Relaxed surfaces of Ba4Mn2SnTiO11 (P42/mmc)

Miller indices refer to the conventional cell with roughly a = 8.1 Å, c = 8.0 Å. A slab's termination, or an adsorbate's site, needn't be the most stable one. Unless it was free, the lattice is the bulk crystal's, which may come from another functional.

A (112) slab (32 Ba, 16 Mn, 88 O, 8 Sn and 8 Ti atoms, net moment 2 μB), relaxed in r2SCAN with the first 46 atoms held:
152
Lattice="11.4572 0 0 0 13.9456 0 0 0 28.8852" pbc="T T F"
O 10.147 3.457 12.716
O 7.039 10.429 12.716
O 1.371 3.407 12.75
O 4.32 3.376 12.772
O 7.134 3.379 12.77
O 1.408 10.349 12.772
O 4.358 10.379 12.75
O 10.052 10.351 12.77
Sn 2.864 2.18 13.602
Mn 8.593 2.18 13.602
Ba 2.909 5.666 13.602
O 5.729 5.666 13.602
Ba 8.548 5.666 13.602
Sn 2.864 9.152 13.602
Mn 8.593 9.152 13.602
O 0 12.639 13.602
Ba 2.82 12.639 13.602
Ba 8.638 12.639 13.602
O 1.408 0.983 14.432
O 10.052 0.981 14.434
O 4.32 7.956 14.432
O 7.134 7.953 14.434
O 7.039 0.903 14.488
O 4.358 0.953 14.453
O 1.371 7.925 14.453
O 10.147 7.875 14.488
Ba 5.729 3.349 15.209
O 8.593 3.274 15.179
Mn 0 6.799 15.235
Ti 5.729 6.799 15.235
O 8.593 10.247 15.179
Ba 0 10.322 15.209
Ti 0 13.772 15.235
Mn 5.729 13.772 15.235
Ba 0 3.276 15.26
O 2.864 3.351 15.29
Ba 5.729 10.249 15.26
O 2.864 10.324 15.29
O 4.324 5.645 16.036
O 7.137 5.642 16.038
O 1.31 5.723 15.982
O 10.086 5.673 16.016
O 1.405 12.618 16.036
O 7.099 12.646 16.016
O 10.049 12.615 16.038
O 4.419 12.696 15.982
O 0.026 2.841 7.507
O 5.512 3.144 7.61
O 0.259 10.081 7.612
Ba 0.038 5.577 8.617
Ba 5.632 5.564 8.613
Ba 0.092 12.521 8.581
Ba 5.636 12.728 8.723
O 8.759 5.429 8.816
O 8.568 12.47 8.798
Mn 11.452 2.066 8.926
O 2.831 5.614 8.933
Mn 5.649 8.924 8.937
Ti 5.649 2.138 8.996
Ti 0.118 9.071 9
O 2.902 12.604 8.952
O 1.334 1.101 9.357
O 7.15 1.095 9.389
O 10.069 1.104 9.374
O 7.171 7.95 9.419
O 10.077 8.046 9.364
O 4.261 1.026 9.478
O 1.49 7.928 9.493
O 4.239 7.867 9.543
O 5.671 10.499 9.95
O 0.007 3.35 10.109
Sn 8.636 6.802 10.224
Ba 2.814 3.377 10.336
O 5.706 3.408 10.33
Mn 2.856 6.764 10.278
O 0.029 10.357 10.325
Mn 2.883 13.731 10.334
Sn 8.569 13.785 10.253
Ba 8.62 3.39 10.388
Ba 2.93 10.34 10.354
Ba 8.522 10.339 10.354
O 1.398 5.685 11.238
O 4.313 5.653 11.177
O 7.095 5.66 11.186
O 1.378 12.648 11.168
O 10.1 12.664 11.179
O 10.141 5.741 11.296
O 4.36 12.695 11.296
O 7.06 12.731 11.269
Mn 5.715 11.459 11.845
O 2.826 1.025 11.931
Mn 0.016 4.489 11.884
Ba 5.733 1.047 12.028
Ba 11.449 1.045 12.013
O 8.61 1.071 11.993
Ti 5.722 4.596 11.97
Ba 0.005 8.001 12.016
O 2.865 7.972 11.961
Ba 5.741 8.014 11.989
O 8.599 8.044 12.014
Ti 0 11.553 11.97
Ba 2.825 0.996 16.845
Ba 8.687 0.997 16.789
Mn 2.8 4.494 16.814
Ba 8.54 7.949 16.769
Ba 2.937 7.993 16.801
Mn 2.866 11.447 16.847
Sn 8.589 11.415 16.835
O 0.022 0.939 16.856
Sn 8.598 4.424 16.852
O 5.712 7.898 16.891
O 1.543 3.332 17.651
O 10.087 3.318 17.709
O 7.159 10.178 17.674
O 4.193 10.323 17.665
O 7.177 3.145 17.764
O 10.081 10.286 17.844
O 1.297 10.17 17.904
O 4.557 3.232 18.071
Ba 5.703 5.641 18.382
Ba 5.707 12.525 18.41
O 8.427 5.538 18.541
O 2.786 5.608 18.467
O 8.376 12.563 18.485
Ba 0.016 12.663 18.477
Ti 0.064 2.154 18.616
Ba 11.409 5.578 18.553
Ti 5.855 9.094 18.649
Mn 11.416 9.151 18.638
O 2.831 12.512 18.583
Mn 5.872 2.093 18.672
O 4.5 0.908 19.268
O 1.527 1.038 19.285
O 10.136 1.081 19.323
O 10.019 8.06 19.255
O 4.289 8.012 19.372
O 7.151 7.975 19.378
O 7.255 1.053 19.526
O 1.337 8.059 19.579
Mn 8.685 6.861 19.895
Mn 8.751 13.824 19.869
O 0.124 3.361 19.962
Sn 2.838 6.853 20.033
Ba 3.041 10.285 19.97
O 5.742 10.352 19.955
Ba 2.775 3.358 20.098
Ba 8.521 10.359 20.177
Sn 2.964 13.841 20.176
Ba 8.952 3.353 20.253
O 9.637 12.606 20.776
O 9.512 5.765 20.936
O 3.171 5.598 21.403

A (100) slab (16 Ba, 8 Mn, 44 O, 4 Sn and 4 Ti atoms, net moment 1.2 μB), relaxed in r2SCAN with the first 38 atoms held:
76
Lattice="7.9507 0 0 0 8.1015 0 0 0 30.1504" pbc="T T F"
Mn 0 0 11.951
O 1.92 0 11.951
Sn 3.975 0 11.951
O 6.031 0 11.951
O 0 2.064 11.951
O 3.975 2.059 11.951
Ti 0 4.051 11.951
O 1.988 4.051 11.951
Ti 3.975 4.051 11.951
O 5.963 4.051 11.951
O 0 6.038 11.951
O 3.975 6.042 11.951
Ba 1.988 2.057 13.945
Ba 5.963 2.057 13.945
O 0 4.051 13.942
O 3.975 4.051 13.938
Ba 1.988 6.045 13.945
Ba 5.963 6.045 13.945
O 0 0 14.149
O 3.975 0 14.063
Mn 0 0 16.001
Mn 3.975 0 16.001
O 0 1.939 16.001
O 3.975 1.853 16.001
Sn 0 4.051 16.001
O 2.055 4.051 16.001
Mn 3.975 4.051 16.001
O 5.895 4.051 16.001
O 0 6.163 16.001
O 3.975 6.249 16.001
O 0 0 17.854
O 3.975 0 17.94
Ba 1.988 2.057 18.058
Ba 5.963 2.057 18.058
O 0 4.051 18.061
O 3.975 4.051 18.065
Ba 1.988 6.045 18.058
Ba 5.963 6.045 18.058
O 0 1.855 7.834
O 0 6.246 7.834
O 3.975 1.811 7.85
Sn 0 4.051 7.865
O 1.983 4.051 7.866
Mn 3.975 4.051 7.86
O 5.967 4.051 7.866
O 3.975 6.29 7.85
Mn 0 0 8.017
Mn 3.975 0 8.064
O 0 0 9.82
O 3.975 0 9.88
Ba 1.993 2.102 9.886
Ba 5.957 2.102 9.886
Ba 1.993 5.999 9.886
Ba 5.957 5.999 9.886
O 0 4.051 9.956
O 3.975 4.051 10.035
O 1.907 0 20.022
Sn 3.975 0 20.049
O 6.044 0 20.022
Mn 0 0 20.08
O 0 2.057 20.078
O 3.975 2.061 20.068
Ti 0 4.051 20.124
O 1.985 4.051 20.074
Ti 3.975 4.051 20.083
O 5.965 4.051 20.074
O 0 6.045 20.078
O 3.975 6.04 20.068
O 0 0 21.946
Ba 1.964 2.021 21.951
Ba 5.986 2.021 21.951
O 0 4.051 22.019
O 3.975 4.051 21.982
Ba 1.964 6.08 21.951
Ba 5.986 6.08 21.951
O 3.975 0 22.094

A (211) slab (32 Ba, 16 Mn, 88 O, 8 Sn and 8 Ti atoms, net moment 2 μB), relaxed in r2SCAN with the first 58 atoms held:
152
Lattice="11.3511 0 0 0.2133 13.944 0 0 0 29.6556" pbc="T T F"
O 8.78 10.42 12.634
Ba 0.137 3.398 12.666
Ba 5.858 3.434 12.692
O 8.673 3.417 12.677
Mn 0.213 6.884 12.705
Ti 5.889 6.884 12.705
O 3.104 10.35 12.732
Ba 5.92 10.333 12.718
Ba 0.289 10.369 12.743
Mn 0.32 13.856 12.705
Mn 5.995 13.856 12.705
O 2.998 3.347 12.775
O 7.166 1.017 13.494
O 10.113 1.027 13.501
O 4.497 8.038 13.529
O 7.31 8.019 13.515
O 10.219 7.999 13.501
O 1.686 8.06 13.545
O 1.676 1.165 13.599
O 5.995 12.779 14.213
Ba 3.074 5.743 14.34
O 5.889 5.729 14.322
Ba 8.704 5.707 14.315
Mn 2.998 2.221 14.353
Sn 8.673 2.221 14.353
Ti 3.104 9.193 14.353
Sn 8.78 9.193 14.353
Ba 3.135 12.642 14.366
O 0.32 12.656 14.385
Ba 8.856 12.678 14.392
O 0.213 5.606 14.494
O 4.32 3.277 15.107
O 7.234 3.415 15.205
O 10.181 3.425 15.213
O 1.712 10.347 15.177
O 4.522 10.326 15.162
O 7.34 10.387 15.205
O 10.25 10.367 15.191
O 2.998 1.094 15.931
Ba 0.137 1.008 16.014
Ba 5.858 1.044 16.04
O 8.673 1.024 16.029
Mn 0.213 4.53 16.002
Mn 5.889 4.53 16.002
O 3.104 8.036 15.974
Ba 5.92 8.016 15.963
Ba 0.289 8.052 15.989
Ti 0.32 11.502 16.002
Mn 5.995 11.502 16.002
O 8.78 7.966 16.072
O 1.597 5.635 16.791
O 4.544 5.645 16.798
O 1.741 12.637 16.812
O 4.651 12.617 16.798
O 7.469 12.679 16.842
O 10.279 12.657 16.826
O 7.458 5.783 16.896
O 0.213 3.454 17.509
O 0.266 8.612 8.239
O 5.847 1.461 8.395
O 5.995 8.276 8.405
O 1.305 1.259 8.712
O 10.012 0.966 8.912
Ba 0.472 12.84 9.127
Ba 0.269 5.781 9.314
Ba 5.851 5.825 9.332
Ba 5.77 12.783 9.353
Ti 11.304 2.015 9.531
O 3.019 5.941 9.502
O 3.166 12.759 9.476
O 8.642 5.844 9.578
Mn 0.208 9.393 9.649
Mn 5.793 2.343 9.748
Mn 5.984 9.323 9.684
O 4.433 3.371 10.022
O 7.331 10.429 10.029
O 10.184 10.364 9.955
O 7.119 3.34 10.106
O 1.609 10.319 10.128
O 10.08 3.563 10.177
O 1.415 3.537 10.285
O 4.612 10.404 10.253
Ba 2.782 1.139 10.859
Ti 8.852 4.725 10.933
O 0.187 8.158 10.881
Sn 2.942 4.619 10.983
Ba 3.058 8.044 11.03
O 5.9 8.037 11.038
Ba 8.743 8.084 11.012
Mn 8.749 11.562 11.031
Ba 8.638 1.063 11.067
O 5.637 1.205 11.066
Sn 3.116 11.604 11.056
O 0.109 1.094 11.195
O 7.374 12.771 11.443
O 10.109 12.644 11.596
O 4.489 5.73 11.898
O 7.225 5.752 11.895
O 10.151 5.804 11.854
O 1.605 12.698 11.919
O 1.546 5.846 11.955
O 4.53 12.899 11.962
Ba 3.15 3.325 17.568
Ba 8.642 3.341 17.633
O 5.874 3.395 17.59
Sn 3.117 6.857 17.626
Mn 8.758 6.866 17.647
Ba 3.174 10.294 17.628
Ba 8.866 10.356 17.63
Sn 3.218 13.823 17.635
Ti 8.883 13.856 17.614
O 0.337 10.391 17.663
O 5.991 10.204 17.813
O 10.055 7.933 18.424
O 1.658 7.979 18.439
O 10.026 0.918 18.513
O 7.291 1.032 18.451
O 4.458 1.072 18.484
O 1.619 0.96 18.632
O 4.56 8.021 18.634
Mn 0.199 2.309 19.211
Ba 5.948 5.577 19.208
O 8.848 5.724 19.243
Ba 0.265 12.617 19.189
Ba 6.108 12.59 19.164
Ba 0.251 5.696 19.29
O 3.054 5.669 19.332
Mn 0.344 9.121 19.337
Mn 6.07 9.062 19.315
Ti 5.884 2.106 19.412
O 3.444 12.58 19.417
O 8.862 12.709 19.408
O 7.302 3.279 20.093
O 7.363 10.241 20.124
O 10.297 10.273 20.126
O 4.522 3.335 20.205
O 2.129 10.169 20.196
O 10.088 3.213 20.27
O 1.661 3.338 20.396
O 6.572 7.718 20.404
Ti 3.089 4.413 20.704
O 0.34 7.92 20.73
O 5.915 0.935 20.765
Ba 8.611 1.052 20.815
Mn 2.671 11.747 20.838
Ba 9.035 8.012 20.947
Ba 3.089 1.049 20.957
Sn 8.716 4.49 20.977
Sn 8.837 11.376 21.012
Ba 2.928 7.853 21.055
O 1.81 13.056 21.62
O 3.103 5.447 22.09

A (100) slab (32 Ba, 16 Mn, 88 O, 8 Sn and 8 Ti atoms), relaxed in r2SCAN:
152
Lattice="8.1015 0 0 0 15.9013 0 0 0 32.003" pbc="T T F"
Sn 4.051 15.704 7.251
O 1.802 0.1 7.817
O 6.299 0.1 7.817
O 1.768 11.942 7.838
O 6.334 11.942 7.838
O 4.051 13.829 7.909
O 4.051 10.202 7.98
Mn 0 15.86 8.019
Mn 4.051 11.915 8.07
Mn 0 12 8.133
Ba 2.125 9.876 9.827
Ba 5.977 9.876 9.827
O 0 15.893 9.825
Ba 2.013 1.934 9.931
Ba 6.088 1.934 9.931
O 0 3.999 9.935
O 0 11.895 9.908
O 4.051 11.978 9.94
Ba 2.123 13.987 9.873
Ba 5.979 13.987 9.873
O 4.051 0.111 10.035
O 4.051 3.986 10.022
Ba 1.98 5.988 10.032
Ba 6.122 5.988 10.032
O 4.051 7.801 10.058
O 0 7.916 10.084
Ti 4.051 3.972 11.824
O 2.022 0.022 11.944
Ti 4.051 0.033 11.88
O 6.079 0.022 11.944
O 1.995 7.921 11.935
Ti 4.051 7.937 11.866
O 6.106 7.921 11.935
Mn 0 7.96 11.909
O 4.051 9.911 11.89
O 2.064 11.907 11.905
O 6.037 11.907 11.905
O 4.051 13.925 11.936
O 0 1.891 11.96
O 4.051 2.01 11.994
Sn 0 3.955 11.959
O 2.077 3.986 11.982
O 6.024 3.986 11.982
O 4.051 5.93 12.005
O 0 6.044 12.002
O 0 9.867 11.967
Sn 0 11.921 11.983
Ti 4.051 11.941 11.994
O 0 13.97 11.965
Mn 0 15.888 11.988
Ba 2.068 9.906 13.906
Ba 6.034 9.906 13.906
O 4.051 11.921 13.881
Ba 2.068 13.94 13.932
Ba 6.034 13.94 13.932
O 4.051 0.016 13.978
Ba 2.082 1.99 13.962
Ba 6.02 1.99 13.962
Ba 2.08 5.953 13.954
Ba 6.022 5.953 13.954
O 4.051 7.935 13.958
O 0 7.972 14.046
O 0 3.956 14.084
O 4.051 3.965 14.148
O 0 11.92 14.07
O 0 15.884 14.202
O 4.051 10.008 15.941
O 4.051 13.839 15.945
Sn 4.051 -0.002 16.014
Mn 0 3.965 16.013
O 1.895 3.973 16.039
Mn 4.051 3.97 15.984
O 6.206 3.973 16.039
O 1.915 7.949 15.965
Sn 4.051 7.949 15.989
O 6.186 7.949 15.965
Mn 0 7.952 15.95
Mn 0 11.915 15.99
O 1.895 11.923 15.964
Mn 4.051 11.92 16.019
O 6.206 11.923 15.964
O 1.915 15.899 16.038
O 6.186 15.899 16.038
Mn 0 0.001 16.053
O 4.051 2.057 16.062
O 4.051 5.888 16.058
O 0 7.933 17.801
O 0 3.969 17.933
O 0 11.906 17.919
O 4.051 11.916 17.855
O 0 0.021 17.957
O 4.051 7.966 18.025
Ba 2.082 9.94 18.041
Ba 6.02 9.94 18.041
Ba 2.08 13.904 18.049
Ba 6.022 13.904 18.049
O 4.051 15.886 18.045
Ba 2.068 1.955 18.097
Ba 6.034 1.955 18.097
O 4.051 3.97 18.122
Ba 2.068 5.989 18.071
Ba 6.034 5.989 18.071
O 0 1.916 20.036
Sn 0 3.97 20.02
Ti 4.051 3.99 20.009
O 0 6.019 20.038
Mn 0 7.937 20.015
O 0 9.842 20.043
O 4.051 9.961 20.009
Sn 0 11.906 20.044
O 2.077 11.937 20.021
O 6.024 11.937 20.021
O 4.051 13.88 19.998
O 0 13.995 20.001
Mn 0 0.01 20.094
O 4.051 1.96 20.113
O 2.064 3.956 20.098
O 6.037 3.956 20.098
O 4.051 5.974 20.067
O 2.022 7.972 20.059
Ti 4.051 7.984 20.123
O 6.079 7.972 20.059
O 1.995 15.872 20.068
Ti 4.051 15.888 20.137
O 6.106 15.872 20.068
Ti 4.051 11.923 20.179
O 4.051 15.752 21.945
O 0 15.866 21.919
O 4.051 8.061 21.968
O 4.051 11.937 21.981
Ba 1.98 13.938 21.971
Ba 6.122 13.938 21.971
O 0 3.945 22.095
O 4.051 4.027 22.063
Ba 2.123 6.037 22.13
Ba 5.979 6.037 22.13
Ba 2.013 9.885 22.072
Ba 6.088 9.885 22.072
O 0 11.949 22.068
Ba 2.125 1.925 22.176
Ba 5.977 1.925 22.176
O 0 7.943 22.178
Mn 0 4.049 23.87
Mn 4.051 3.964 23.933
O 4.051 2.251 24.023
Mn 0 7.909 23.984
O 4.051 5.879 24.094
O 1.768 3.991 24.165
O 6.334 3.991 24.165
O 1.802 8.051 24.186
O 6.299 8.051 24.186
Sn 4.051 7.753 24.752
